Relaxed structures from a DFT study of the aqueous cleavage of the Hf-O bond of Hf(OH)3-OHf(OH)3 (a cluster model of HfO2) by OH⁻; 1 further explicit water, hydrolysis

They can include metastable forms and fragments. Learned potentials proposed many of the starting structures.

The products' complex (9 H, 2 Hf and 9 O atoms, charge -1, singlet), relaxed in B3LYP-D4 in a continuum of water:
20
pbc="F F F"
O 0.079 1.249 -1.549
Hf -0.704 1.634 0.356
O -1.321 1.795 2.302
O -1.22 3.547 -0.064
O -2.119 0.187 -0.004
Hf 0.735 -2.35 -0.438
O 2.039 -1.271 0.59
O -1.002 -2.304 0.544
O 0.416 -1.388 -2.146
O 1.225 1.29 1.041
O 1.295 -4.245 -0.788
H 0.889 1.693 -1.837
H -0.894 1.642 3.154
H -1.138 3.868 -0.973
H 1.802 -0.325 0.789
H -1.487 -1.448 0.455
H 0.272 -0.409 -2.026
H 1.37 1.485 1.979
H 2.102 -4.662 -0.454
H -2.339 0.013 -0.931

The reactants' complex (9 H, 2 Hf and 9 O atoms, charge -1, singlet), relaxed in B3LYP-D4 in a continuum of water:
20
pbc="F F F"
O 0.541 3.083 -1.887
Hf -0.162 1.492 -0.942
O 0.724 1.933 0.85
O 0.721 0.12 -2.181
O -0.936 -0.266 0.086
Hf 0.175 -1.858 1.142
O 1.055 -3.409 2.118
O 1.155 -2.128 -0.601
O 0.979 -0.419 2.308
O -2.129 1.947 -1.2
O -1.679 -2.638 1.547
H 0.857 3.873 -2.333
H 1.337 2.678 0.912
H 1.401 0.416 -2.803
H 0.673 -4.214 2.488
H 1.066 -1.397 -1.256
H 0.945 0.481 1.908
H -2.36 2.775 -1.644
H -2.487 -2.267 1.17
H -1.874 -0.204 0.317
